Relaxed structures from a DFT study of these cases, among others:
- the reaction Ga* + F* + SiCl4(g) → GaCl* + SiFCl3(g) at a top Ga atom (originally bonded to 5 F) on GaF3(01-12) at its fivefold site
- the reaction Ga* + 3 F* + HCl(g) → Ga vacancy + GaF2Cl(g) + HF(g) at a top Ga atom (originally bonded to 5 F) on GaF3(01-12) at its fivefold site
- the reaction Ga* + 3 F* → Ga vacancy + GaF3(g) at a top Ga atom (originally bonded to 5 F) on GaF3(01-12) at its fivefold site
- the reaction GaCl* + 2 F* → Ga vacancy + GaF2Cl(g) at a top Ga atom (originally bonded to 5 F) on GaF3(01-12) at its fivefold site
- the reaction Ga* + F* + HCl(g) → GaCl* + HF(g) at a top Ga atom (originally bonded to 5 F) on GaF3(01-12) at its fivefold site
- gaseous GaF2Cl
- the etch reaction GaF3(s) + HCl(g) → GaF2Cl(g) + HF(g) of bulk GaF3 (R-3c)
- the vacancy left by removing a top Ga atom (originally bonded to 5 F) and 3 F on GaF3(01-12) at its fivefold site

They can include metastable forms and reference structures, such as a clean host or a free molecule. Learned potentials proposed many of the starting structures, and made any amorphous part.

A slab (141 F and 47 Ga atoms), relaxed in r2SCAN+rVV10 with the first 56 atoms held:
188
Lattice="14.2072 0 0 0.9766 14.1736 0 0 0 30" pbc="T T F"
F 6.819 0.623 6
F 13.922 0.623 6
F 3.511 4.167 6.001
F 10.614 4.166 6
F 7.306 7.71 6
F 14.411 7.71 6
F 3.999 11.253 6
F 11.103 11.253 6
F 2.131 0.551 7.268
F 9.235 0.551 7.268
F 4.355 1.89 7.332
F 11.459 1.89 7.331
F 5.927 4.095 7.269
F 13.031 4.095 7.268
F 1.047 5.433 7.332
F 8.151 5.433 7.331
F 2.62 7.638 7.269
F 9.723 7.638 7.268
F 4.843 8.977 7.332
F 11.947 8.977 7.331
F 6.415 11.182 7.269
F 13.519 11.181 7.269
F 1.536 12.52 7.332
F 8.639 12.52 7.331
Ga 0.254 0.226 7.605
Ga 7.357 0.226 7.605
Ga 4.05 3.77 7.606
Ga 11.153 3.77 7.605
Ga 0.742 7.313 7.606
Ga 7.846 7.313 7.605
Ga 4.538 10.857 7.606
Ga 11.642 10.857 7.605
Ga 3.792 0.278 8.02
Ga 10.896 0.278 8.02
Ga 0.484 3.821 8.02
Ga 7.588 3.821 8.02
Ga 4.28 7.365 8.02
Ga 11.384 7.365 8.02
Ga 0.973 10.908 8.02
Ga 8.076 10.908 8.02
F 7.137 2.047 8.249
F 14.241 2.047 8.249
F 2.252 3.317 8.225
F 9.355 3.317 8.225
F 3.829 5.591 8.25
F 10.933 5.591 8.249
F 6.048 6.86 8.226
F 13.151 6.86 8.225
F 7.626 9.134 8.249
F 14.729 9.134 8.25
F 2.74 10.403 8.226
F 9.844 10.403 8.225
F 4.318 12.678 8.249
F 11.421 12.678 8.249
F 6.536 13.947 8.225
F 13.639 13.947 8.225
F 4.59 3.45 9.464
F 11.68 3.445 9.463
F 1.229 7.027 9.522
F 8.353 6.989 9.484
F 5.065 10.53 9.469
F 12.151 10.523 9.459
F 1.733 14.12 9.489
F 8.858 14.073 9.462
F 3.446 0.892 9.708
F 10.525 0.898 9.702
F 7.226 4.428 9.714
F 14.296 4.413 9.7
F 3.928 7.988 9.701
F 10.935 7.974 9.688
F 7.705 11.502 9.714
F 14.816 11.481 9.71
F 13.322 7.981 10.766
F 1.538 9.337 10.848
F 10.049 11.51 10.85
F 12.382 12.883 10.836
F 5.782 0.889 10.852
F 12.879 0.929 10.922
F 1.011 2.24 10.914
F 8.126 2.246 10.872
F 2.48 4.411 10.852
F 9.574 4.447 10.861
F 4.835 5.785 10.895
F 11.898 5.791 10.852
F 6.264 7.956 10.944
F 8.6 9.316 10.9
F 2.964 11.528 10.908
F 5.328 12.866 10.868
Ga 7.577 0.465 11.21
Ga 4.278 4.004 11.213
Ga 11.381 4.009 11.21
Ga 8.081 7.543 11.241
Ga 4.761 11.098 11.216
Ga 11.863 11.106 11.206
Ga 0.468 0.455 11.293
Ga 0.922 7.595 11.346
Ga 0.718 4.017 11.444
Ga 11.634 7.586 11.407
Ga 4.042 0.463 11.476
Ga 11.129 0.479 11.461
Ga 7.842 4.013 11.477
Ga 4.483 7.563 11.456
Ga 1.207 11.062 11.503
Ga 8.319 11.105 11.48
F 15.041 12.908 11.736
F 2.248 0.04 11.792
F 9.314 0.053 11.809
F 10.812 2.314 11.819
F 6.035 3.602 11.833
F 0.422 5.792 11.846
F 2.735 7.114 11.844
F 11.307 9.39 11.835
F 6.52 10.673 11.832
F 13.583 10.671 11.817
F 8.023 12.929 11.849
F 3.764 2.297 11.852
F 13.118 3.601 11.854
F 7.556 5.841 11.872
F 9.835 7.167 11.875
F 4.25 9.385 11.865
F 7.202 1.116 12.978
F 3.926 4.632 13.001
F 11.03 4.673 12.981
F 14.736 8.118 12.994
F 4.466 11.715 13.002
F 11.478 11.746 12.968
F 0.22 1.071 13.098
F 7.742 8.171 13.058
F 4.6 0.107 13.229
F 11.62 0.098 13.205
F 1.319 3.687 13.217
F 8.418 3.687 13.239
F 12.198 7.206 13.178
F 1.699 10.649 13.245
F 8.885 10.74 13.235
F 4.973 7.239 13.285
F 2.111 12.985 13.846
F 13.896 11.928 14.325
F 9.565 1.059 14.394
F 4.985 2.388 14.423
F 11.865 2.424 14.352
F 6.337 4.58 14.399
F 12.517 9.581 14.408
F 9.186 13.077 14.442
F 2.532 0.936 14.5
F 8.704 6.021 14.496
F 6.837 11.618 14.476
F 5.413 9.495 14.598
Ga 12.174 11.392 14.626
Ga 7.79 0.701 14.657
Ga 4.555 4.162 14.653
Ga 11.584 4.212 14.656
F 13.419 4.349 14.671
Ga 8.345 7.795 14.731
Ga 5.031 11.319 14.687
Ga 0.763 0.422 14.816
F 10.19 8.132 14.761
Ga 12.039 7.784 14.922
Ga 11.35 0.688 15.049
Ga 1.065 3.945 15.043
Ga 1.57 11.589 14.986
Ga 4.329 0.655 15.094
Ga 8.11 4.212 15.087
Ga 4.886 7.668 15.09
Ga 8.667 11.324 15.078
F 13.164 0.31 15.275
F 2.941 3.609 15.34
F 11.531 5.932 15.327
F 10.52 10.867 15.333
F 3.36 10.964 15.345
F 6.189 0.21 15.384
F 7.642 2.38 15.439
F 9.955 3.841 15.423
F 4.408 5.83 15.446
F 11.873 13.025 15.448
F 6.677 7.35 15.501
F 8.177 9.457 15.471
F 4.909 12.986 15.473
F 0.637 2.24 15.575
F 1.203 5.464 15.846
F 0.816 10.54 16.142
F 1.89 13.247 16.131
F 3.733 8.265 16.208
F 12.743 7.951 16.474
F 10.975 1.305 16.64
F 4.051 1.293 16.692
F 7.714 4.832 16.667
F 8.339 11.855 16.702

A slab (141 F and 47 Ga atoms), relaxed in r2SCAN+rVV10 with the first 56 atoms held:
188
Lattice="14.2072 0 0 0.9766 14.1736 0 0 0 30" pbc="T T F"
F 6.819 0.623 6
F 13.922 0.623 6
F 3.511 4.167 6.001
F 10.614 4.166 6
F 7.306 7.71 6
F 14.411 7.71 6
F 3.999 11.253 6
F 11.103 11.253 6
F 2.131 0.551 7.268
F 9.235 0.551 7.268
F 4.355 1.89 7.332
F 11.459 1.89 7.331
F 5.927 4.095 7.269
F 13.031 4.095 7.268
F 1.047 5.433 7.332
F 8.151 5.433 7.331
F 2.62 7.638 7.269
F 9.723 7.638 7.268
F 4.843 8.977 7.332
F 11.947 8.977 7.331
F 6.415 11.182 7.269
F 13.519 11.181 7.269
F 1.536 12.52 7.332
F 8.639 12.52 7.331
Ga 0.254 0.226 7.605
Ga 7.357 0.226 7.605
Ga 4.05 3.77 7.606
Ga 11.153 3.77 7.605
Ga 0.742 7.313 7.606
Ga 7.846 7.313 7.605
Ga 4.538 10.857 7.606
Ga 11.642 10.857 7.605
Ga 3.792 0.278 8.02
Ga 10.896 0.278 8.02
Ga 0.484 3.821 8.02
Ga 7.588 3.821 8.02
Ga 4.28 7.365 8.02
Ga 11.384 7.365 8.02
Ga 0.973 10.908 8.02
Ga 8.076 10.908 8.02
F 7.137 2.047 8.249
F 14.241 2.047 8.249
F 2.252 3.317 8.225
F 9.355 3.317 8.225
F 3.829 5.591 8.25
F 10.933 5.591 8.249
F 6.048 6.86 8.226
F 13.151 6.86 8.225
F 7.626 9.134 8.249
F 14.729 9.134 8.25
F 2.74 10.403 8.226
F 9.844 10.403 8.225
F 4.318 12.678 8.249
F 11.421 12.678 8.249
F 6.536 13.947 8.225
F 13.639 13.947 8.225
F 1.311 6.934 9.431
F 4.56 3.468 9.476
F 11.697 3.467 9.464
F 8.33 7.028 9.498
F 5.033 10.518 9.471
F 12.163 10.543 9.458
F 1.723 14.101 9.478
F 8.852 14.075 9.454
F 3.428 0.894 9.701
F 10.518 0.906 9.693
F 7.209 4.428 9.703
F 14.319 4.467 9.703
F 3.876 7.935 9.73
F 11.111 7.952 9.73
F 14.825 11.397 9.739
F 7.686 11.494 9.707
F 5.758 0.899 10.834
F 1.007 2.24 10.848
F 8.113 2.25 10.841
F 9.574 4.45 10.841
F 10.037 11.523 10.825
F 5.291 12.864 10.848
F 12.377 12.891 10.829
F 12.871 0.941 10.901
F 2.46 4.451 10.866
F 4.769 5.798 10.941
F 11.974 5.797 10.892
F 6.243 7.967 10.941
F 8.597 9.316 10.938
F 2.918 11.466 10.916
F 13.453 7.966 11.032
Ga 1.012 7.461 11.147
F 1.468 9.244 11.05
Ga 7.559 0.477 11.202
Ga 4.264 3.995 11.243
Ga 11.371 4.029 11.215
Ga 4.747 11.101 11.221
Ga 11.837 11.12 11.212
Ga 0.455 0.467 11.276
Ga 8.065 7.547 11.305
Ga 0.716 3.996 11.433
Ga 4.028 0.463 11.472
Ga 11.116 0.487 11.453
Ga 7.833 4.013 11.464
Ga 4.501 7.575 11.501
Ga 11.63 7.556 11.547
Ga 8.304 11.114 11.477
Ga 1.175 11.093 11.561
F 15.01 12.924 11.722
F 2.227 0.026 11.771
F 9.302 0.065 11.798
F 3.712 2.295 11.841
F 10.813 2.324 11.794
F 6.012 3.585 11.812
F 13.136 3.628 11.848
F 7.498 5.821 11.833
F 9.832 7.054 11.764
F 11.33 9.393 11.793
F 6.494 10.671 11.815
F 13.566 10.683 11.842
F 7.989 12.947 11.811
F 0.482 5.849 11.913
F 2.673 7.175 11.938
F 4.213 9.384 11.863
F 7.182 1.136 12.958
F 3.873 4.613 13.027
F 11.069 4.664 12.983
F 4.409 11.723 12.984
F 11.469 11.766 12.971
F 0.214 1.086 13.066
F 7.709 8.081 13.102
F 4.59 0.119 13.214
F 11.616 0.103 13.187
F 1.258 3.599 13.173
F 8.411 3.665 13.2
F 8.883 10.833 13.207
F 4.917 7.248 13.319
F 12.26 7.274 13.272
F 1.619 10.617 13.29
F 2.047 12.985 13.848
F 10.138 8.371 13.931
F 11.888 2.442 14.255
F 6.308 4.578 14.329
F 2.523 0.947 14.443
F 9.559 1.093 14.395
F 4.913 2.42 14.431
F 8.692 5.996 14.388
F 6.781 11.712 14.365
F 13.859 11.923 14.403
F 9.152 13.136 14.434
F 12.387 9.631 14.543
Ga 7.77 0.754 14.649
F 5.402 9.532 14.571
Ga 4.534 4.203 14.693
Ga 11.554 4.194 14.697
Ga 5.009 11.347 14.674
Ga 12.101 11.424 14.668
Ga 0.764 0.462 14.801
Ga 8.515 7.826 14.825
Ga 11.351 0.735 15.02
Ga 1.064 4.004 14.987
Ga 8.096 4.278 15.04
F 13.374 4.319 15.038
Ga 4.307 0.675 15.097
F 1.355 5.711 15.071
Ga 4.999 7.696 15.143
Ga 11.532 7.846 15.08
Ga 8.581 11.384 15.063
Ga 1.537 11.639 15.055
F 13.172 0.344 15.244
F 11.359 5.909 15.265
F 8.095 9.569 15.335
F 3.336 10.99 15.326
F 6.157 0.262 15.374
F 7.604 2.424 15.403
F 2.912 3.679 15.432
F 9.911 3.772 15.396
F 10.425 10.972 15.386
F 11.85 13.091 15.447
F 0.684 2.288 15.547
F 4.469 5.854 15.499
F 6.761 7.383 15.52
F 4.869 13.013 15.463
F 1.9 13.309 16.139
F 9.816 7.725 16.159
F 0.855 10.579 16.237
F 3.828 8.283 16.253
F 12.669 7.879 16.374
F 11.063 1.428 16.597
F 7.649 4.838 16.628
F 3.973 1.302 16.688
F 8.156 11.958 16.654

A slab (141 F and 47 Ga atoms), relaxed in r2SCAN+rVV10 with the first 56 atoms held:
188
Lattice="14.2072 0 0 0.9766 14.1736 0 0 0 30" pbc="T T F"
F 6.819 0.623 6
F 13.922 0.623 6
F 3.511 4.167 6.001
F 10.614 4.166 6
F 7.306 7.71 6
F 14.411 7.71 6
F 3.999 11.253 6
F 11.103 11.253 6
F 2.131 0.551 7.268
F 9.235 0.551 7.268
F 4.355 1.89 7.332
F 11.459 1.89 7.331
F 5.927 4.095 7.269
F 13.031 4.095 7.268
F 1.047 5.433 7.332
F 8.151 5.433 7.331
F 2.62 7.638 7.269
F 9.723 7.638 7.268
F 4.843 8.977 7.332
F 11.947 8.977 7.331
F 6.415 11.182 7.269
F 13.519 11.181 7.269
F 1.536 12.52 7.332
F 8.639 12.52 7.331
Ga 0.254 0.226 7.605
Ga 7.357 0.226 7.605
Ga 4.05 3.77 7.606
Ga 11.153 3.77 7.605
Ga 0.742 7.313 7.606
Ga 7.846 7.313 7.605
Ga 4.538 10.857 7.606
Ga 11.642 10.857 7.605
Ga 3.792 0.278 8.02
Ga 10.896 0.278 8.02
Ga 0.484 3.821 8.02
Ga 7.588 3.821 8.02
Ga 4.28 7.365 8.02
Ga 11.384 7.365 8.02
Ga 0.973 10.908 8.02
Ga 8.076 10.908 8.02
F 7.137 2.047 8.249
F 14.241 2.047 8.249
F 2.252 3.317 8.225
F 9.355 3.317 8.225
F 3.829 5.591 8.25
F 10.933 5.591 8.249
F 6.048 6.86 8.226
F 13.151 6.86 8.225
F 7.626 9.134 8.249
F 14.729 9.134 8.25
F 2.74 10.403 8.226
F 9.844 10.403 8.225
F 4.318 12.678 8.249
F 11.421 12.678 8.249
F 6.536 13.947 8.225
F 13.639 13.947 8.225
F 11.678 3.441 9.463
F 4.591 3.453 9.462
F 1.227 7.022 9.517
F 8.352 6.993 9.485
F 5.071 10.526 9.463
F 12.153 10.523 9.459
F 1.715 14.119 9.52
F 8.865 14.075 9.462
F 3.442 0.88 9.712
F 10.553 0.886 9.714
F 7.226 4.432 9.712
F 14.282 4.425 9.69
F 3.922 7.99 9.699
F 10.935 7.973 9.689
F 7.703 11.502 9.713
F 14.793 11.537 9.69
F 5.79 0.893 10.849
F 2.48 4.422 10.821
F 13.315 7.974 10.764
F 1.526 9.339 10.793
F 10.048 11.505 10.849
F 1.008 2.23 10.918
F 8.133 2.248 10.863
F 9.575 4.442 10.861
F 4.832 5.791 10.892
F 11.892 5.786 10.852
F 6.26 7.963 10.942
F 8.596 9.32 10.903
F 2.965 11.518 10.853
F 5.335 12.862 10.864
F 12.399 12.873 10.863
F 12.899 0.893 10.979
Ga 7.583 0.47 11.212
Ga 4.273 4.008 11.213
Ga 11.379 4.003 11.212
Ga 8.075 7.546 11.242
Ga 4.761 11.102 11.208
Ga 11.859 11.098 11.206
Ga 0.493 0.45 11.35
Ga 0.918 7.595 11.336
Ga 0.719 4.022 11.414
Ga 11.629 7.576 11.41
Ga 1.204 11.063 11.426
Ga 4.051 0.465 11.481
Ga 11.138 0.47 11.487
Ga 7.838 4.012 11.474
Ga 4.48 7.566 11.454
Ga 8.311 11.108 11.481
F 2.266 0.002 11.815
F 9.324 0.048 11.814
F 3.756 2.3 11.834
F 10.824 2.306 11.836
F 6.031 3.604 11.827
F 13.121 3.603 11.843
F 0.42 5.802 11.841
F 2.727 7.125 11.838
F 11.315 9.385 11.841
F 6.51 10.678 11.835
F 13.595 10.668 11.792
F 8.027 12.933 11.846
F 7.552 5.843 11.865
F 9.83 7.17 11.876
F 4.24 9.391 11.854
F 0.925 12.878 11.851
F 7.235 1.123 12.978
F 3.924 4.648 12.997
F 11.027 4.66 12.981
F 14.738 8.175 12.968
F 4.407 11.714 12.992
F 11.457 11.732 12.97
F 1.341 3.679 13.149
F 7.738 8.174 13.058
F 4.629 0.098 13.212
F 11.624 0.097 13.238
F 0.264 1.025 13.163
F 8.411 3.686 13.231
F 12.181 7.19 13.186
F 1.765 10.613 13.166
F 8.86 10.748 13.239
F 4.958 7.255 13.282
F 13.862 11.752 14.28
F 2.022 12.974 14.329
F 2.577 1.079 14.356
F 4.975 2.422 14.374
F 11.95 2.435 14.405
F 6.34 4.591 14.411
F 9.584 1.029 14.462
F 8.688 6.027 14.471
F 12.436 9.547 14.46
F 6.782 11.636 14.452
F 9.17 13.072 14.455
F 13.405 4.536 14.625
F 5.38 9.516 14.615
Ga 12.1 11.364 14.641
Ga 7.79 0.705 14.671
Ga 4.548 4.178 14.658
Ga 11.591 4.212 14.659
Ga 8.322 7.794 14.739
Ga 4.975 11.343 14.686
F 10.169 8.131 14.826
Ga 1.085 4.149 14.924
Ga 12.01 7.73 14.942
Ga 1.48 11.324 14.87
Ga 0.826 0.633 14.985
Ga 4.286 0.693 15.072
Ga 11.408 0.679 15.089
Ga 8.11 4.214 15.082
Ga 4.86 7.681 15.088
Ga 8.597 11.337 15.078
F 6.167 0.22 15.349
F 13.206 0.253 15.319
F 1.355 5.805 15.325
F 3.308 10.913 15.337
F 7.633 2.389 15.439
F 2.916 3.698 15.362
F 9.953 3.799 15.389
F 11.427 5.921 15.356
F 10.453 10.883 15.362
F 4.843 13.015 15.441
F 0.552 2.514 15.504
F 4.436 5.844 15.462
F 6.651 7.366 15.505
F 8.135 9.464 15.457
F 11.921 12.994 15.47
F 3.639 8.26 16.144
F 0.799 10.59 16.269
F 12.885 7.838 16.412
F 1.355 0.107 16.565
F 11.017 1.302 16.671
F 4.123 1.388 16.656
F 7.768 4.864 16.664
F 8.243 11.853 16.701

A slab (141 F and 47 Ga atoms), relaxed in r2SCAN+rVV10 with the first 56 atoms held:
188
Lattice="14.2072 0 0 0.9766 14.1736 0 0 0 30" pbc="T T F"
F 6.819 0.623 6
F 13.922 0.623 6
F 3.511 4.167 6.001
F 10.614 4.166 6
F 7.306 7.71 6
F 14.411 7.71 6
F 3.999 11.253 6
F 11.103 11.253 6
F 2.131 0.551 7.268
F 9.235 0.551 7.268
F 4.355 1.89 7.332
F 11.459 1.89 7.331
F 5.927 4.095 7.269
F 13.031 4.095 7.268
F 1.047 5.433 7.332
F 8.151 5.433 7.331
F 2.62 7.638 7.269
F 9.723 7.638 7.268
F 4.843 8.977 7.332
F 11.947 8.977 7.331
F 6.415 11.182 7.269
F 13.519 11.181 7.269
F 1.536 12.52 7.332
F 8.639 12.52 7.331
Ga 0.254 0.226 7.605
Ga 7.357 0.226 7.605
Ga 4.05 3.77 7.606
Ga 11.153 3.77 7.605
Ga 0.742 7.313 7.606
Ga 7.846 7.313 7.605
Ga 4.538 10.857 7.606
Ga 11.642 10.857 7.605
Ga 3.792 0.278 8.02
Ga 10.896 0.278 8.02
Ga 0.484 3.821 8.02
Ga 7.588 3.821 8.02
Ga 4.28 7.365 8.02
Ga 11.384 7.365 8.02
Ga 0.973 10.908 8.02
Ga 8.076 10.908 8.02
F 7.137 2.047 8.249
F 14.241 2.047 8.249
F 2.252 3.317 8.225
F 9.355 3.317 8.225
F 3.829 5.591 8.25
F 10.933 5.591 8.249
F 6.048 6.86 8.226
F 13.151 6.86 8.225
F 7.626 9.134 8.249
F 14.729 9.134 8.25
F 2.74 10.403 8.226
F 9.844 10.403 8.225
F 4.318 12.678 8.249
F 11.421 12.678 8.249
F 6.536 13.947 8.225
F 13.639 13.947 8.225
F 4.574 3.438 9.462
F 11.683 3.45 9.467
F 1.225 7.024 9.517
F 8.384 6.987 9.471
F 5.064 10.524 9.46
F 12.15 10.533 9.474
F 1.736 14.096 9.48
F 8.851 14.076 9.464
F 3.417 0.878 9.708
F 10.526 0.879 9.709
F 7.221 4.419 9.714
F 14.292 4.46 9.693
F 3.94 7.959 9.714
F 11.023 7.959 9.713
F 7.703 11.499 9.712
F 14.774 11.557 9.681
F 2.465 4.425 10.835
F 1.509 9.352 10.801
F 2.955 11.526 10.812
F 5.762 0.881 10.85
F 12.87 0.891 10.893
F 8.114 2.237 10.876
F 0.987 2.259 10.875
F 9.569 4.434 10.869
F 4.833 5.758 10.875
F 11.922 5.783 10.874
F 6.286 7.962 10.87
F 13.389 7.981 10.946
F 8.617 9.316 10.885
F 10.042 11.505 10.866
F 5.301 12.861 10.863
F 12.392 12.869 10.862
Ga 7.561 0.459 11.219
Ga 4.268 3.994 11.216
Ga 11.37 4.004 11.219
Ga 8.089 7.542 11.228
Ga 4.747 11.087 11.209
Ga 11.85 11.097 11.236
Ga 0.464 0.474 11.251
Ga 0.996 7.606 11.33
Ga 0.713 4.053 11.422
Ga 1.194 11.12 11.408
Ga 4.023 0.455 11.475
Ga 11.118 0.46 11.481
Ga 7.825 4.004 11.483
Ga 4.548 7.537 11.48
Ga 11.641 7.556 11.469
Ga 8.303 11.094 11.486
F 2.217 0.044 11.813
F 9.305 0.048 11.819
F 3.737 2.287 11.835
F 10.827 2.3 11.817
F 6.016 3.586 11.833
F 7.552 5.836 11.846
F 2.752 7.102 11.801
F 4.223 9.367 11.837
F 11.319 9.368 11.835
F 6.497 10.663 11.815
F 13.61 10.686 11.811
F 8.003 12.922 11.837
F 13.127 3.634 11.851
F 0.465 5.86 11.905
F 9.841 7.141 11.867
F 0.929 12.925 11.853
F 0.131 1.083 13.039
F 7.171 1.098 12.982
F 3.861 4.595 12.998
F 11.029 4.646 12.995
F 7.737 8.172 13.01
F 4.384 11.701 12.974
F 11.471 11.714 12.988
F 0.785 8.337 13.077
F 1.826 10.707 13.106
F 4.563 0.086 13.224
F 11.63 0.092 13.223
F 1.261 3.644 13.175
F 8.37 3.661 13.24
F 5.119 7.149 13.214
F 12.212 7.156 13.238
F 8.816 10.737 13.245
F 2.49 1.101 14.345
F 11.837 2.394 14.334
F 3.041 8.11 14.275
F 9.509 0.999 14.449
F 6.261 4.548 14.411
Ga 1.764 9.424 14.438
F 12.298 9.447 14.372
F 5.389 9.453 14.441
F 4.863 2.395 14.517
F 8.627 5.962 14.479
F 6.703 11.582 14.514
F 9.064 13.046 14.458
F 13.833 11.526 14.622
Ga 0.702 0.601 14.734
Ga 7.712 0.667 14.68
Ga 4.474 4.183 14.677
Ga 11.509 4.158 14.692
Ga 8.2 7.744 14.72
F 10.039 8.069 14.707
Ga 4.864 11.222 14.679
Ga 12.099 11.319 14.688
F 13.346 4.347 14.834
F 2.127 13.109 14.923
Ga 1.034 4.066 14.97
Ga 11.855 7.736 14.994
Ga 4.197 0.594 15.069
Ga 11.329 0.652 15.082
Ga 8.033 4.191 15.094
Ga 4.739 7.712 15.064
Ga 8.532 11.286 15.099
F 3.205 10.566 15.203
F 1.236 5.761 15.262
F 6.07 0.212 15.38
F 13.181 0.359 15.379
F 7.566 2.351 15.435
F 2.845 3.692 15.428
F 9.878 3.773 15.423
F 4.282 5.863 15.401
F 11.409 5.881 15.353
F 6.584 7.264 15.417
F 10.42 10.869 15.356
F 4.744 12.891 15.43
F 11.819 13.03 15.432
F 0.612 2.353 15.547
F 8.074 9.424 15.457
F 0.68 9.18 15.74
F 10.993 1.356 16.647
F 12.388 7.95 16.613
F 3.798 1.122 16.68
F 7.653 4.775 16.69
F 4.367 8.305 16.656
F 8.248 11.836 16.724

A slab (141 F and 47 Ga atoms), relaxed in r2SCAN+rVV10 with the first 56 atoms held:
188
Lattice="14.2072 0 0 0.9766 14.1736 0 0 0 30" pbc="T T F"
F 6.819 0.623 6
F 13.922 0.623 6
F 3.511 4.167 6.001
F 10.614 4.166 6
F 7.306 7.71 6
F 14.411 7.71 6
F 3.999 11.253 6
F 11.103 11.253 6
F 2.131 0.551 7.268
F 9.235 0.551 7.268
F 4.355 1.89 7.332
F 11.459 1.89 7.331
F 5.927 4.095 7.269
F 13.031 4.095 7.268
F 1.047 5.433 7.332
F 8.151 5.433 7.331
F 2.62 7.638 7.269
F 9.723 7.638 7.268
F 4.843 8.977 7.332
F 11.947 8.977 7.331
F 6.415 11.182 7.269
F 13.519 11.181 7.269
F 1.536 12.52 7.332
F 8.639 12.52 7.331
Ga 0.254 0.226 7.605
Ga 7.357 0.226 7.605
Ga 4.05 3.77 7.606
Ga 11.153 3.77 7.605
Ga 0.742 7.313 7.606
Ga 7.846 7.313 7.605
Ga 4.538 10.857 7.606
Ga 11.642 10.857 7.605
Ga 3.792 0.278 8.02
Ga 10.896 0.278 8.02
Ga 0.484 3.821 8.02
Ga 7.588 3.821 8.02
Ga 4.28 7.365 8.02
Ga 11.384 7.365 8.02
Ga 0.973 10.908 8.02
Ga 8.076 10.908 8.02
F 7.137 2.047 8.249
F 14.241 2.047 8.249
F 2.252 3.317 8.225
F 9.355 3.317 8.225
F 3.829 5.591 8.25
F 10.933 5.591 8.249
F 6.048 6.86 8.226
F 13.151 6.86 8.225
F 7.626 9.134 8.249
F 14.729 9.134 8.25
F 2.74 10.403 8.226
F 9.844 10.403 8.225
F 4.318 12.678 8.249
F 11.421 12.678 8.249
F 6.536 13.947 8.225
F 13.639 13.947 8.225
F 1.297 6.976 9.443
F 4.562 3.45 9.464
F 11.654 3.467 9.493
F 8.358 7 9.489
F 5.066 10.527 9.462
F 12.163 10.528 9.46
F 1.749 14.097 9.471
F 8.848 14.065 9.464
F 3.419 0.877 9.712
F 10.53 0.862 9.719
F 7.223 4.418 9.71
F 14.326 4.429 9.711
F 11.005 7.937 9.722
F 3.914 7.985 9.702
F 7.706 11.488 9.716
F 14.796 11.546 9.692
F 13.372 7.978 10.746
F 1.54 9.36 10.76
F 2.966 11.536 10.831
F 5.76 0.876 10.863
F 12.866 0.881 10.882
F 8.111 2.218 10.858
F 1.016 2.261 10.93
F 2.456 4.439 10.864
F 9.568 4.426 10.892
F 4.798 5.794 10.886
F 11.928 5.775 10.927
F 6.263 7.955 10.925
F 8.605 9.304 10.909
F 10.054 11.494 10.866
F 5.304 12.871 10.876
F 12.398 12.86 10.897
Ga 7.565 0.45 11.219
Ga 0.464 0.477 11.228
Ga 4.255 4.006 11.216
Ga 0.966 7.595 11.164
Ga 4.759 11.1 11.208
Ga 11.86 11.085 11.211
Ga 11.363 4.004 11.279
Ga 8.091 7.526 11.267
Ga 1.22 11.106 11.436
Ga 4.02 0.469 11.485
Ga 11.121 0.463 11.501
Ga 7.82 3.988 11.477
Ga 0.708 4.054 11.492
Ga 4.503 7.569 11.458
Ga 11.666 7.553 11.492
Ga 8.309 11.083 11.487
F 2.212 0.046 11.823
F 9.31 0.032 11.828
F 3.722 2.297 11.847
F 5.997 3.574 11.791
F 13.129 3.582 11.82
F 7.533 5.817 11.839
F 0.439 5.894 11.833
F 2.701 7.178 11.826
F 4.224 9.39 11.847
F 11.361 9.375 11.847
F 6.497 10.668 11.828
F 13.619 10.663 11.794
F 0.919 12.928 11.831
F 8.01 12.91 11.833
F 10.829 2.284 11.863
F 9.859 7.146 11.883
F 0.615 8.374 12.842
F 0.094 1.073 13.016
F 7.179 1.058 12.99
F 3.89 4.649 12.985
F 7.7 8.106 13.049
F 4.386 11.709 12.985
F 11.487 11.652 13.005
F 11.026 4.611 13.064
F 4.538 0.106 13.244
F 8.327 3.591 13.208
F 12.453 7.331 13.184
F 8.838 10.732 13.236
F 1.772 10.756 13.172
F 11.628 0.097 13.259
F 1.278 3.818 13.27
F 4.917 7.224 13.279
F 6.233 4.478 14.338
F 2.431 0.922 14.448
F 13.347 4.35 14.386
F 8.579 5.89 14.449
Ga 13.8 8.122 14.354
F 13.832 11.6 14.356
F 9.527 0.946 14.498
F 4.747 2.393 14.525
F 5.393 9.472 14.545
F 6.731 11.626 14.466
F 1.987 12.959 14.535
F 9.098 13.014 14.472
F 11.873 2.373 14.556
Ga 0.632 0.572 14.693
Ga 7.722 0.635 14.689
Ga 4.442 4.193 14.672
Ga 8.431 7.732 14.714
F 10.147 8.006 14.697
F 12.509 9.424 14.734
Ga 4.934 11.27 14.671
Ga 12.055 11.272 14.698
Ga 11.5 4.19 14.817
F 14.469 6.632 14.965
Ga 1.403 11.134 15.044
Ga 4.221 0.6 15.115
Ga 11.329 0.629 15.139
Ga 0.816 4.092 15.14
Ga 8.007 4.157 15.078
Ga 4.953 7.66 15.102
Ga 8.546 11.251 15.099
F 0.812 9.316 15.185
F 9.786 3.637 15.34
F 2.736 3.934 15.325
F 3.275 10.774 15.306
F 6.071 0.169 15.374
F 13.19 0.168 15.39
F 7.509 2.302 15.423
F 8.065 9.443 15.416
F 10.422 10.804 15.368
F 0.522 2.245 15.474
F 4.445 5.85 15.483
F 6.716 7.327 15.49
F 4.746 12.922 15.457
F 11.896 12.931 15.462
F 11.543 5.565 15.867
F 3.722 8.24 16.156
F 3.832 1.154 16.717
F 0.618 4.678 16.745
F 7.511 4.721 16.653
F 0.99 11.614 16.664
F 8.227 11.837 16.708
F 10.976 1.116 16.771
